Relaxed crystal structures

Si2(CN2)3 (R-3c), relaxed in HSE06:
{"group": "R-3c", "cell": {"a": 9.53, "c": 21.995}, "sites": [["Si", "12c", 0, 0, 0.0532], ["C", "18e", 0.4697, 0, 0.25], ["N", "36f", 0.5396, 0.1453, 0.2529]]}

Tm2(CN2)3 (R-3c), relaxed in HSE06:
{"group": "R-3c", "cell": {"a": 6.346, "c": 29.379}, "sites": [["Tm", "12c", 0, 0, 0.1638], ["C", "18e", 0.2942, 0, 0.25], ["N", "36f", 0.3279, 0.0742, 0.2109]]}
